Relaxed structures from a DFT study of one Kr atom in borophosphosilicate glass with three B and two P to 14 Si (modelled as Si28B6P4O75)

They can include metastable forms, forms that only their symmetry keeps from distorting, and reference structures, such as a clean host or a free molecule. Many lattices were held, and may come from another functional. Learned potentials proposed many of the starting structures, and made any amorphous part.

A cell of the film with one added Kr (6 B, 1 Kr, 75 O, 4 P and 28 Si atoms), relaxed in r2SCAN+rVV10:
114
Lattice="11.4951 -0.2187 0.25 -0.2227 11.9696 -0.2084 0.2532 -0.2089 11.893" pbc="T T T"
B 1.79 1.491 0.184
O 4.749 7.106 0.266
O 1.996 2.834 0.366
O 6.507 5.239 0.532
O 3.908 4.635 0.647
O 5.203 9.6 0.949
O 11.31 10.065 0.876
Si 5.043 5.723 1.039
O 1.144 0.74 1.127
O 4.526 1.407 1.107
O 8.599 3.742 1.202
Si 2.729 3.809 1.415
Si 0.659 11.281 1.603
O 1.72 4.821 2.133
O 2.058 10.635 2.079
B 4.439 2.045 2.336
O 6.389 11.588 2.251
Si 5.683 10.148 2.385
O 7.914 1.728 2.483
O 3.456 2.932 2.58
P 8.498 3.174 2.637
O 5.064 5.943 2.629
O 10.025 2.855 2.906
O 6.768 9.163 3.099
O 11.202 11.201 3.144
Si 6.722 0.97 3.295
O 5.368 1.825 3.294
O 4.394 10.38 3.307
Si 2.819 10.624 3.516
O 8.654 10.55 3.527
O 7.791 3.985 3.613
Si 1.473 5.419 3.604
O 1.953 6.962 3.618
B 7.988 9.352 3.706
O 0.596 2.384 3.896
O 11.386 5.184 4.143
Si 9.955 11.312 4.122
Si 5.161 6.303 4.198
P 10.653 2.285 4.268
O 2.779 0.102 4.414
O 2.276 9.409 4.43
O 9.856 0.956 4.523
O 4.313 7.665 4.488
O 8.54 8.372 4.48
O 6.668 6.548 4.646
Si 2.72 7.885 4.697
O 2.232 4.627 4.794
O 7.091 0.777 4.873
O 4.557 5.104 5.09
O 9.14 5.858 5.172
O 10.076 3.276 5.34
Si 8.051 7.027 5.267
Si 10.401 4.914 5.377
B 3.404 4.509 5.496
O 10.258 10.698 5.578
B 2.738 0.376 5.756
P 6.282 0.805 6.223
O 5.052 1.575 6.224
O 2.319 7.431 6.191
O 2.179 1.511 6.262
O 5.833 11.246 6.283
O 2.918 11.336 6.392
O 3.402 3.84 6.681
O 11.073 5.23 6.798
O 7.896 7.401 6.832
O 8.048 10.165 7.043
Si 9.572 10.735 7.038
O 7.343 1.264 7.267
Si 2.39 2.736 7.291
Si 6.479 10.303 7.442
O 0.946 3.426 7.578
O 5.582 8.977 7.569
O 9.767 0.33 7.702
B 2.604 11.381 7.711
Si 2.149 7.358 7.791
Si 0.358 4.897 7.859
O 10.46 9.818 8.012
O 1.313 11.146 8.095
O 1.537 5.934 8.222
O 1.119 8.524 8.217
Si 8.638 1.337 8.268
Si 7.755 6.852 8.335
O 9.091 2.863 8.351
O 8.383 5.378 8.391
O 3.59 7.534 8.498
Si 0.387 9.912 8.509
O 3.536 11.737 8.639
O 2.927 2.242 8.742
O 6.184 6.781 8.771
Si 5.096 7.992 8.783
O 6.359 11.004 8.875
Si 9.189 4.243 9.193
O 10.754 4.624 9.308
O 8.538 7.88 9.334
Si 3.492 1.109 9.73
O 8.254 0.833 9.759
O 0.071 10.052 10.099
Si 7.288 11.469 10.097
O 5.181 8.704 10.25
O 4.887 1.583 10.384
O 8.308 10.279 10.495
O 8.503 4.108 10.637
Si 8.522 8.684 10.739
O 2.458 0.697 10.915
Kr 10.875 1.661 11.128
O 0.836 7.942 11.34
O 6.581 -0.084 11.548
O 7.339 8.077 11.649
O 9.906 8.489 11.571
P 11.437 8.865 11.575
Si 5.749 1.297 11.711
Si 5.722 8.263 11.721
O 6.791 2.497 11.897
Si 7.69 3.813 11.972

A cell of the film with one added Kr (6 B, 1 Kr, 75 O, 4 P and 28 Si atoms), relaxed in r2SCAN+rVV10:
114
Lattice="11.4951 -0.2187 0.25 -0.2227 11.9696 -0.2084 0.2532 -0.2089 11.893" pbc="T T T"
B 1.709 1.52 0.142
O 1.989 2.851 0.313
O 4.766 7.13 0.3
O 6.512 5.25 0.519
O 3.904 4.654 0.645
O 11.294 10.109 0.84
O 5.24 9.637 0.932
Si 5.053 5.728 1.044
O 1.062 0.798 1.107
O 4.575 1.399 1.147
O 8.57 3.691 1.16
Si 2.715 3.814 1.384
Si 0.629 11.323 1.576
O 2.041 10.683 2.03
O 1.691 4.813 2.104
O 6.368 11.602 2.326
B 4.421 2.042 2.362
Si 5.678 10.152 2.392
O 7.833 1.764 2.51
O 3.426 2.928 2.553
P 8.458 3.194 2.618
O 5.088 5.917 2.639
O 9.977 2.849 2.896
O 6.759 9.157 3.1
O 11.187 11.21 3.129
O 4.361 10.344 3.28
Si 6.675 0.993 3.356
O 5.299 1.818 3.37
O 8.646 10.542 3.526
Si 2.791 10.617 3.472
O 7.774 4.063 3.561
Si 1.449 5.408 3.577
O 1.93 6.95 3.593
B 7.984 9.342 3.698
O 0.56 2.393 3.874
O 11.364 5.174 4.131
Si 9.944 11.311 4.113
Si 5.153 6.301 4.205
P 10.617 2.285 4.252
O 2.764 0.086 4.387
O 2.234 9.4 4.375
O 9.83 0.952 4.511
O 4.293 7.663 4.453
O 8.545 8.354 4.454
O 6.646 6.558 4.696
Si 2.699 7.883 4.66
O 2.217 4.616 4.758
O 7.091 0.83 4.924
O 4.535 5.109 5.099
O 9.131 5.851 5.198
O 10.043 3.272 5.33
Si 8.052 7.031 5.273
Si 10.394 4.904 5.378
B 3.379 4.495 5.473
O 10.269 10.704 5.566
B 2.724 0.356 5.726
O 2.143 1.483 6.22
O 2.314 7.45 6.165
P 6.317 0.86 6.295
O 5.105 1.655 6.326
O 5.836 11.306 6.346
O 2.966 11.35 6.369
O 3.364 3.803 6.644
O 11.096 5.197 6.791
O 7.932 7.444 6.831
O 8.059 10.202 7.028
Si 9.595 10.736 7.031
O 7.417 1.271 7.321
Si 2.377 2.687 7.266
Si 6.508 10.353 7.481
O 0.946 3.385 7.591
O 5.594 9.042 7.597
O 9.831 0.327 7.719
B 2.595 11.322 7.673
Si 2.179 7.336 7.766
Si 0.394 4.875 7.85
O 10.451 9.764 7.982
O 1.287 11.071 7.98
O 1.606 5.888 8.175
O 1.116 8.459 8.229
Si 8.726 1.353 8.304
Si 7.813 6.901 8.337
O 9.163 2.886 8.365
O 8.471 5.438 8.397
O 3.629 7.53 8.456
Si 0.378 9.854 8.476
O 2.944 2.148 8.688
Kr 5.72 3.838 8.707
O 3.476 11.62 8.671
O 6.244 6.85 8.778
Si 5.118 8.024 8.783
O 6.45 11.046 8.923
Si 9.245 4.277 9.199
O 10.814 4.641 9.321
O 8.591 7.932 9.331
Si 3.429 1.017 9.723
O 8.396 0.853 9.815
O 0.073 10.026 10.065
Si 7.387 11.505 10.146
O 5.165 8.711 10.262
O 4.81 1.424 10.433
O 8.548 4.14 10.635
O 8.382 10.299 10.552
Si 8.56 8.696 10.755
O 2.31 0.703 10.862
O 0.894 7.976 11.373
O 6.674 -0.047 11.591
O 7.353 8.083 11.63
O 9.94 8.451 11.581
P 11.461 8.87 11.57
Si 5.751 1.278 11.721
Si 5.738 8.278 11.722
O 6.731 2.542 11.787
Si 7.677 3.82 11.928

A cell of the film with one added Kr (6 B, 1 Kr, 75 O, 4 P and 28 Si atoms), relaxed in r2SCAN+rVV10:
114
Lattice="11.4951 -0.2187 0.25 -0.2227 11.9696 -0.2084 0.2532 -0.2089 11.893" pbc="T T T"
B 1.709 1.659 0.122
O 6.594 5.306 0.341
O 1.973 2.982 0.377
O 4.79 7.187 0.375
O -0.124 10.333 0.601
O 3.982 4.702 0.708
O 9.103 1.296 0.868
O 5.259 9.742 0.917
O 1.024 0.886 1.022
Si 5.178 5.758 1.005
O 4.538 1.471 1.15
O 8.561 3.773 1.349
Si 2.75 3.911 1.436
Si 0.661 11.419 1.525
P 8.925 2.342 1.863
O 2.131 10.911 1.97
O 1.758 4.95 2.15
O 6.495 11.723 2.29
B 4.403 2.084 2.384
Si 5.735 10.287 2.358
O 3.423 2.989 2.602
O 5.43 5.898 2.588
O 10.213 2.622 2.728
O 7.819 2.096 2.938
O 6.749 9.234 3.085
O 11.251 11.264 3.109
O 4.43 10.548 3.252
Si 6.682 1.056 3.432
O 5.272 1.821 3.392
Si 2.847 10.78 3.423
O 8.732 10.469 3.462
Si 1.292 5.518 3.58
O 1.634 7.091 3.663
B 7.978 9.342 3.692
O 11.193 5.152 4.002
Si 5.092 6.389 4.083
O 4.16 7.714 4.062
Si 9.988 11.273 4.077
P 10.578 2.223 4.233
O 0.52 2.407 4.161
O 2.234 9.527 4.228
O 2.821 0.181 4.453
O 9.789 0.892 4.474
Si 2.634 8.006 4.534
O 8.457 8.354 4.505
O 1.996 4.767 4.83
O 4.33 5.199 4.838
O 6.445 6.715 4.869
O 7.011 0.737 4.993
O 8.893 5.774 5.018
O 9.774 3.263 5.096
Si 10.194 4.867 5.228
Si 7.942 7.042 5.321
B 3.239 4.582 5.365
O 10.295 10.688 5.542
B 2.766 0.336 5.809
O 2.503 7.659 6.101
P 6.242 0.741 6.361
O 2.198 1.432 6.384
O 4.996 1.485 6.378
O 2.889 11.242 6.409
O 5.823 11.187 6.415
O 3.387 3.831 6.484
Kr 6.5 4.132 6.732
O 10.874 5.133 6.662
O 8.003 7.342 6.905
O 8.103 10.139 7.018
Si 9.616 10.741 7.007
Si 2.41 2.777 7.229
O 7.321 1.208 7.386
O 0.947 3.447 7.414
Si 6.565 10.261 7.529
O 5.658 8.942 7.636
O 9.779 0.337 7.667
Si 0.332 4.907 7.662
Si 2.219 7.411 7.665
B 2.622 11.43 7.738
O 1.515 5.98 7.881
O 10.531 9.841 7.97
O 1.192 8.542 8.18
O 1.373 11.161 8.214
Si 8.68 1.342 8.301
O 9.12 2.882 8.331
Si 7.823 6.892 8.442
O 3.634 7.46 8.46
Si 0.43 9.908 8.508
O 8.49 5.457 8.637
O 2.993 2.475 8.717
O 3.775 -0.024 8.798
Si 5.121 7.954 8.821
O 6.246 6.776 8.854
O 6.527 10.95 8.968
Si 9.306 4.22 9.241
O 10.871 4.613 9.227
O 8.552 8.021 9.372
Si 3.482 1.299 9.701
O 8.38 0.863 9.816
O 0.048 9.976 10.083
Si 7.396 11.529 10.199
O 5.142 8.684 10.281
O 4.861 1.704 10.434
O 8.729 3.956 10.714
O 8.397 10.356 10.678
O 2.373 0.911 10.83
Si 8.564 8.75 10.823
O 0.874 7.941 11.407
O 6.568 -0.006 11.544
P 11.465 8.855 11.607
Si 5.742 1.367 11.737
O 7.351 8.121 11.677
O 9.936 8.464 11.655
Si 5.741 8.333 11.752
O 6.798 2.552 11.946
Si 7.777 3.814 11.983

A cell of the film with one added Kr (6 B, 1 Kr, 75 O, 4 P and 28 Si atoms), relaxed in r2SCAN+rVV10:
114
Lattice="11.4951 -0.2187 0.25 -0.2227 11.9696 -0.2084 0.2532 -0.2089 11.893" pbc="T T T"
Si 7.421 3.996 0.136
B 1.662 1.544 0.192
O 1.919 2.878 0.394
O 4.805 7.15 0.421
O 3.879 4.66 0.634
O 6.516 5.218 0.646
O 11.288 10.053 0.9
O 9.127 1.132 0.976
O 5.305 9.694 0.966
O 0.992 0.801 1.125
Si 5.033 5.707 1.097
O 4.528 1.377 1.2
O 8.577 3.636 1.246
Si 2.7 3.84 1.422
Si 0.617 11.319 1.594
P 8.921 2.255 1.876
Kr 9.616 6.611 1.875
O 2.075 10.763 2.022
O 1.718 4.862 2.17
B 4.39 2.037 2.409
Si 5.73 10.258 2.415
O 6.473 11.701 2.372
O 3.423 2.956 2.584
O 10.182 2.634 2.746
O 4.964 5.82 2.699
O 7.791 2.089 2.944
O 6.74 9.214 3.158
O 11.237 11.165 3.196
O 4.398 10.501 3.277
O 5.253 1.807 3.431
Si 6.668 1.053 3.484
O 8.69 10.498 3.526
Si 2.817 10.72 3.471
Si 1.446 5.448 3.642
O 1.871 7.007 3.661
B 7.975 9.345 3.743
O 0.555 2.405 4.098
Si 9.967 11.262 4.146
P 10.608 2.225 4.231
O 11.36 5.158 4.169
Si 5.094 6.329 4.221
O 2.266 9.48 4.347
O 2.764 0.171 4.417
O 4.276 7.718 4.42
O 9.821 0.897 4.499
O 8.499 8.363 4.534
O 6.631 6.537 4.58
Si 2.688 7.965 4.671
O 2.223 4.683 4.835
O 7.012 0.796 5.055
O 9.85 3.265 5.135
O 9.034 5.795 5.114
O 4.523 5.207 5.225
Si 10.303 4.854 5.329
Si 7.989 7.006 5.269
B 3.368 4.576 5.579
O 10.237 10.678 5.621
B 2.721 0.419 5.764
O 2.345 7.573 6.195
O 2.166 1.545 6.294
P 6.21 0.845 6.407
O 4.995 1.638 6.391
O 2.913 11.373 6.388
O 5.748 11.294 6.47
O 3.358 3.889 6.747
O 10.925 5.093 6.785
O 7.807 7.334 6.836
O 7.999 10.159 7.051
Si 9.52 10.742 7.067
Si 2.368 2.756 7.338
O 7.268 1.31 7.452
O 0.92 3.436 7.637
Si 6.462 10.321 7.561
O 9.7 0.345 7.697
O 5.556 9.003 7.682
B 2.552 11.411 7.696
Si 0.293 4.901 7.849
Si 2.111 7.423 7.782
O 1.235 11.206 8.011
O 1.449 5.993 8.106
O 10.389 9.851 8.086
O 1.077 8.582 8.216
Si 8.631 1.356 8.362
O 9.103 2.879 8.411
Si 7.68 6.842 8.362
O 8.331 5.382 8.455
Si 0.353 9.974 8.516
O 3.53 7.555 8.55
O 3.445 11.721 8.68
O 2.922 2.255 8.777
O 6.112 6.757 8.806
Si 5.044 7.988 8.859
O 6.437 11.02 8.995
Si 9.168 4.264 9.251
O 10.73 4.675 9.338
O 8.453 7.922 9.313
Si 3.418 1.098 9.772
O 8.352 0.856 9.875
O 0.142 10.135 10.122
Si 7.366 11.506 10.221
O 5.161 8.667 10.337
O 4.81 1.508 10.469
O 8.357 10.292 10.591
O 8.483 4.121 10.696
Si 8.54 8.69 10.739
O 2.321 0.747 10.921
O 0.921 8.004 11.318
O 9.977 8.458 11.457
O 6.6 -0.066 11.63
P 11.486 8.898 11.554
O 7.383 8.067 11.679
Si 5.712 1.275 11.777
Si 5.771 8.287 11.796
O 6.715 2.517 11.911

A cell of the film with one added Kr (6 B, 1 Kr, 75 O, 4 P and 28 Si atoms), relaxed in r2SCAN+rVV10:
114
Lattice="11.787 -0.1262 0.1582 -0.1263 11.8653 0.0899 0.1592 0.0905 11.5547" pbc="T T T"
Si 10.952 9.63 0.243
Si 3.941 11.696 0.223
O 9.711 10.621 0.484
O 4.92 1.118 0.595
Si 5.143 2.695 0.56
Kr 10.8 5.473 0.628
O 8.358 0.889 0.812
O 1.605 3.52 0.909
O 8.432 3.235 1.213
Si 5.635 7.276 1.328
O 3.817 10.691 1.475
B 8.613 1.932 1.646
O 4.608 8.467 1.611
O 11.273 8.82 1.588
O 4.979 5.859 1.824
O 0.028 0.184 1.861
O 5.391 3.408 2.025
O 7.054 7.582 2.005
B 4.163 9.609 2.215
P 2.224 3.191 2.318
O 2.94 1.932 2.405
O 3.161 4.459 2.601
P 4.753 4.639 2.77
B 8.109 7.339 2.82
O 8.969 1.745 2.931
B 11.508 8.801 2.906
O 8.525 6.067 3.042
O 1.044 3.371 3.297
O 0.076 7.749 3.313
O 8.766 8.396 3.424
P 11.678 11.478 3.495
O 4.015 9.656 3.583
O 8.337 11.021 3.576
O 10.442 4.364 3.688
O 11.439 9.932 3.723
Si 9.098 0.552 4.004
O 5.183 4.805 4.141
O 1.205 11.872 4.123
O 6.489 9.212 4.227
O 10.691 0.274 4.303
Si 0.06 4.217 4.282
Si 9.321 5.392 4.276
Si 8.053 9.584 4.267
O 0.762 5.628 4.687
Si 5.035 9.529 4.83
Si 11.724 6.913 4.916
O 10.168 6.493 5.139
O 8.262 4.638 5.208
O 8.382 1.051 5.332
Si 1.778 0.057 5.606
O 3.263 0.675 5.706
O 11.511 3.197 5.736
O 5.145 10.896 5.66
O 8.56 9.7 5.801
O 0.446 8.032 5.895
O 4.612 8.375 5.867
O 5.837 1.476 6.126
Si 4.715 0.333 6.334
O 1.566 10.427 6.29
O 0.746 1.025 6.355
Si 7.407 1.438 6.553
Si 7.796 4.431 6.738
Si 0.431 2.541 6.795
O 6.298 5.002 6.935
Si 1.187 9.002 6.95
B 8.537 9.069 7.019
O 7.838 2.871 7.113
O 1.822 3.3 7.11
O 8.552 7.713 7.096
Si 4.131 8.194 7.401
O 2.528 8.258 7.425
O 7.601 0.309 7.686
O 8.815 5.208 7.714
O 4.559 0.052 7.92
O 4.613 6.773 7.933
O 4.04 4.219 8.104
Si 5.233 5.302 8.092
O 0.195 9.179 8.215
O 8.508 9.784 8.177
O 10.217 -0.012 8.296
O 11.295 2.361 8.28
Si 8.989 6.692 8.29
Si 2.455 4.075 8.352
O 4.73 9.338 8.392
O 1.751 5.54 8.55
Si 8.565 11.339 8.613
O 10.524 6.891 8.726
Si 4.178 10.708 9.057
O 0.879 0.577 9.219
Si 11.159 1.003 9.16
O 2.573 10.568 9.289
O 5.978 5.257 9.531
Si 11.498 7.944 9.462
O 8.022 6.945 9.569
O 2.174 3.276 9.759
B 1.709 6.174 9.769
O 1.007 7.319 9.931
O 8.897 3.47 10.199
O 8.211 11.498 10.185
Si 1.626 11.477 10.252
Si 6.913 6.193 10.446
O 4.833 11.053 10.504
O 10.481 1.108 10.625
O 10.68 8.662 10.646
O 2.383 5.62 10.853
Si 2.614 4.03 11.122
O 0.673 10.535 11.12
O 2.766 0.407 11.159
O 6.665 2.956 11.249
Si 9.335 0.146 11.265
P 8.032 3.711 11.339
O 6.026 7.239 11.29
O 4.151 3.66 11.415
O 7.623 5.212 11.568

A cell of the film with one added Kr (6 B, 1 Kr, 75 O, 4 P and 28 Si atoms), relaxed in r2SCAN+rVV10:
114
Lattice="11.787 -0.1262 0.1582 -0.1263 11.8653 0.0899 0.1592 0.0905 11.5547" pbc="T T T"
Si 3.954 11.733 0.22
Si 10.897 9.606 0.265
O 9.671 10.627 0.418
O 4.928 1.177 0.544
Si 5.202 2.746 0.496
O 8.349 0.906 0.814
O 1.66 3.454 0.885
O 8.503 3.26 1.174
Kr 2.118 7.593 1.324
Si 5.798 7.347 1.353
O 3.881 10.756 1.497
B 8.621 1.957 1.633
O 4.939 8.654 1.651
O 11.079 8.823 1.652
O 5.469 3.51 1.932
O 7.279 7.593 1.909
O 11.736 0.031 2.023
O 5.097 5.994 1.969
B 4.294 9.699 2.237
P 2.301 3.226 2.305
O 3.042 1.989 2.466
O 3.223 4.531 2.478
P 4.808 4.677 2.756
B 8.233 7.349 2.838
O 8.931 1.773 2.93
B 11.329 8.801 2.97
O 8.611 6.073 3.083
O 1.125 3.44 3.279
O 11.65 7.62 3.544
O 8.819 8.404 3.517
P 11.61 11.475 3.507
O 4.049 9.694 3.593
O 8.301 11.035 3.587
O 10.483 4.346 3.695
O 11.337 9.943 3.773
Si 9.052 0.579 4.005
O 1.158 11.844 4.107
O 5.164 4.693 4.158
O 10.647 0.314 4.313
Si 0.113 4.229 4.279
Si 9.342 5.333 4.315
O 6.504 9.165 4.256
Si 8.053 9.6 4.301
O 0.776 5.657 4.691
Si 5.051 9.523 4.851
Si 11.667 6.894 4.983
O 8.245 4.554 5.186
O 8.328 1.093 5.321
O 10.152 6.381 5.275
O 3.253 0.615 5.646
O 11.584 3.18 5.719
O 5.192 10.885 5.686
Si 1.638 11.873 5.67
O 8.542 9.775 5.836
O 0.408 8.02 5.942
O 4.581 8.377 5.877
O 5.785 1.485 6.137
Si 4.691 0.314 6.325
O 1.562 10.387 6.286
O 0.736 0.964 6.351
Si 7.356 1.447 6.554
Si 7.758 4.419 6.721
Si 0.471 2.493 6.775
O 6.27 5.019 6.906
Si 1.172 8.984 6.983
B 8.497 9.106 7.033
O 7.78 2.871 7.148
O 1.897 3.191 7.076
O 8.473 7.748 7.061
Si 4.114 8.191 7.415
O 2.51 8.232 7.453
O 7.562 0.296 7.661
O 8.766 5.228 7.68
O 4.48 0.043 7.907
O 4.603 6.774 7.948
O 4.052 4.21 8.109
Si 5.23 5.306 8.09
Si 8.931 6.717 8.241
O 8.485 9.79 8.21
O 10.183 0.006 8.29
O 11.345 2.34 8.27
Si 2.473 3.998 8.323
O 0.201 9.175 8.263
O 4.711 9.342 8.399
O 1.694 5.432 8.488
Si 8.53 11.357 8.61
O 10.464 6.928 8.663
Si 4.147 10.708 9.064
Si 11.151 0.993 9.159
O 0.84 0.507 9.262
O 2.554 10.528 9.343
O 5.988 5.258 9.523
O 7.987 6.979 9.534
Si 11.453 7.914 9.46
O 2.212 3.179 9.724
B 1.633 6.065 9.706
O 0.909 7.189 9.899
O 8.974 3.53 10.165
O 8.16 11.557 10.171
Si 1.598 11.428 10.31
Si 6.917 6.204 10.435
O 4.827 11.087 10.491
O 10.453 1.138 10.611
O 10.666 8.61 10.677
O 2.329 5.527 10.778
Si 2.636 3.961 11.077
Si 9.305 0.174 11.244
O 2.743 0.384 11.196
O 6.738 2.972 11.199
O 0.662 10.475 11.194
O 4.197 3.692 11.349
P 8.1 3.744 11.303
O 6.037 7.231 11.309
O 7.669 5.236 11.542

A cell of the film with one added Kr (6 B, 1 Kr, 75 O, 4 P and 28 Si atoms), relaxed in r2SCAN+rVV10:
114
Lattice="11.787 -0.1262 0.1582 -0.1263 11.8653 0.0899 0.1592 0.0905 11.5547" pbc="T T T"
Si 10.935 9.627 0.266
Si 3.952 11.719 0.256
Si 5.132 2.74 0.525
O 4.946 1.156 0.566
O 9.716 10.637 0.557
O 8.294 0.898 0.739
O 1.567 3.574 0.959
O 8.412 3.239 1.195
Si 5.633 7.362 1.188
O 4.843 5.925 1.391
O 4.641 8.563 1.54
B 8.579 1.92 1.594
O 11.31 8.797 1.587
O 3.846 10.783 1.564
O 0.13 0.146 1.845
O 5.388 3.535 1.956
O 7.008 7.512 1.985
B 4.216 9.663 2.231
P 2.26 3.267 2.333
O 3.016 2.029 2.381
P 4.767 4.862 2.534
O 3.178 4.574 2.558
B 8.101 7.279 2.75
O 8.959 1.688 2.867
B 11.544 8.777 2.906
O 8.544 6.013 2.953
O 1.107 3.398 3.346
O 0.106 7.73 3.328
O 8.786 8.344 3.318
P -0.057 11.582 3.324
O 8.345 10.96 3.534
O 4.112 9.64 3.601
O 10.439 4.32 3.669
O 11.483 9.913 3.718
O 5.353 5.342 3.769
Si 9.11 0.498 3.944
O 1.23 11.866 4.148
O 10.708 0.254 4.244
Si 9.296 5.351 4.218
Si 8.109 9.509 4.221
Si 0.046 4.192 4.293
O 6.561 9.074 4.266
O 0.723 5.603 4.733
Si 11.687 6.888 4.921
Si 5.115 9.445 4.852
O 10.127 6.465 5.076
O 8.204 4.639 5.16
O 8.412 0.993 5.283
Kr 3.846 3.372 5.282
O 3.35 0.419 5.731
O 11.477 3.134 5.714
O 8.683 9.638 5.733
O 5.326 10.784 5.713
Si 1.676 11.862 5.723
O 0.359 7.986 5.941
O 4.585 8.333 5.88
O 5.896 1.367 6.148
O 1.433 10.387 6.31
Si 4.814 0.189 6.374
O 0.886 1.07 6.384
Si 7.475 1.375 6.532
Si 7.788 4.393 6.704
Si 0.398 2.542 6.811
O 7.882 2.83 7.048
O 6.272 4.9 6.99
O 8.655 7.657 7.027
Si 1.122 8.957 6.978
B 8.618 9.009 6.952
O 1.666 3.442 7.215
O 2.491 8.241 7.418
Si 4.093 8.151 7.409
O 7.717 0.284 7.685
O 8.842 5.161 7.65
O 4.577 6.718 7.898
Si 5.204 5.265 8.138
O 8.523 9.713 8.113
O 4.534 11.83 8.057
O 11.201 2.277 8.242
O 3.975 4.217 8.231
Si 9.039 6.637 8.236
O 0.172 9.134 8.273
Si 2.373 4.159 8.441
O 4.691 9.257 8.445
O 10.173 11.706 8.419
O 1.748 5.655 8.647
Si 8.625 11.244 8.604
O 10.548 6.829 8.762
Si 4.189 10.649 9.109
Si 11.161 0.945 9.165
O 0.906 0.614 9.254
O 2.576 10.576 9.3
O 8.045 6.921 9.475
Si 11.451 7.926 9.529
O 5.955 5.295 9.57
O 2.038 3.349 9.825
B 1.685 6.24 9.889
O 0.93 7.341 10.1
O 8.905 3.541 10.193
O 8.241 11.377 10.173
Si 1.629 11.477 10.273
Si 6.944 6.248 10.408
O 10.446 1.075 10.608
O 4.822 11.002 10.566
O 10.597 8.672 10.676
O 2.377 5.671 10.947
O 0.643 10.523 11.089
O 2.766 0.394 11.193
O 6.65 3.029 11.209
Si 2.567 4.071 11.169
O 6.146 7.424 11.169
Si 9.312 0.107 11.259
P 8.027 3.766 11.327
O 4.098 3.639 11.38
O 7.635 5.277 11.561

A cell of the film with one added Kr (6 B, 1 Kr, 75 O, 4 P and 28 Si atoms), relaxed in r2SCAN+rVV10:
114
Lattice="11.787 -0.1262 0.1582 -0.1263 11.8653 0.0899 0.1592 0.0905 11.5547" pbc="T T T"
Si 3.919 11.726 0.212
Si 10.919 9.642 0.264
O 4.873 1.206 0.437
Si 5.127 2.777 0.446
O 9.712 10.666 0.534
O 8.366 0.953 0.794
O 1.572 3.447 0.892
O 8.398 3.283 1.262
Si 5.607 7.35 1.351
O 3.826 10.804 1.532
O 4.62 8.579 1.62
O 11.245 8.821 1.602
B 8.629 1.973 1.657
O 0.097 0.197 1.876
O 5.355 3.517 1.9
O 4.904 5.967 1.872
O 7.032 7.616 2.032
P 2.202 3.191 2.311
B 4.177 9.707 2.251
O 2.951 1.955 2.442
O 3.109 4.495 2.526
P 4.697 4.68 2.724
B 8.09 7.352 2.838
O 9.048 1.754 2.92
B 11.503 8.811 2.918
O 8.499 6.076 3.045
Kr 5.871 0.803 3.221
O 1.025 3.385 3.29
O 0.061 7.758 3.331
P -0.057 11.617 3.352
O 8.759 8.393 3.452
O 4.037 9.731 3.622
O 8.45 11.015 3.577
O 10.427 4.392 3.672
O 11.464 9.947 3.73
Si 9.159 0.567 4.007
O 5.121 4.748 4.106
O 1.259 11.858 4.146
O 10.754 0.309 4.317
Si 0.037 4.228 4.274
Si 9.3 5.404 4.278
O 6.507 9.297 4.251
Si 8.085 9.609 4.284
O 0.739 5.633 4.702
Si 11.704 6.922 4.933
Si 5.049 9.555 4.872
O 8.244 4.648 5.218
O 10.146 6.5 5.151
O 8.402 1.047 5.325
Si 1.802 0.057 5.637
O 11.475 3.193 5.717
O 3.289 0.668 5.769
O 8.584 9.721 5.822
O 5.136 10.853 5.807
O 0.42 8.042 5.916
O 4.622 8.351 5.853
O 5.855 1.464 6.221
O 1.557 10.433 6.329
Si 4.727 0.326 6.43
O 0.766 1.047 6.35
Si 7.444 1.422 6.571
Si 7.784 4.416 6.748
Si 0.416 2.557 6.778
O 6.267 4.929 6.962
Si 1.177 9 6.973
B 8.519 9.069 7.025
O 7.891 2.857 7.117
O 1.783 3.36 7.086
O 8.464 7.711 7.078
O 2.525 8.247 7.417
Si 4.129 8.183 7.389
O 7.643 0.287 7.692
O 8.769 5.22 7.735
O 4.618 6.764 7.917
O 4.55 0.062 8.015
O 3.995 4.234 8.141
Si 5.212 5.29 8.113
O 0.196 9.176 8.248
O 8.524 9.758 8.2
O 10.242 -0.041 8.301
O 11.286 2.353 8.267
Si 8.921 6.715 8.287
Si 2.404 4.108 8.351
O 4.722 9.323 8.391
O 1.706 5.573 8.57
Si 8.593 11.314 8.631
O 10.452 6.942 8.71
Si 11.172 0.995 9.15
Si 4.165 10.671 9.094
O 0.888 0.56 9.199
O 2.559 10.519 9.308
Si 11.427 7.964 9.482
O 5.951 5.281 9.558
O 7.965 6.985 9.57
O 2.096 3.282 9.737
B 1.609 6.168 9.808
O 0.879 7.289 9.996
Si 1.607 11.449 10.247
O 8.234 11.495 10.199
O 8.975 3.571 10.274
Si 6.875 6.234 10.468
O 10.496 1.117 10.614
O 4.808 10.99 10.551
O 10.607 8.697 10.659
O 2.256 5.604 10.896
O 2.734 0.393 11.149
Si 2.545 4.018 11.106
O 0.643 10.523 11.117
O 6.689 3.022 11.197
Si 9.345 0.175 11.276
O 4.112 3.725 11.323
O 5.99 7.282 11.314
P 8.051 3.783 11.373
O 7.608 5.276 11.599
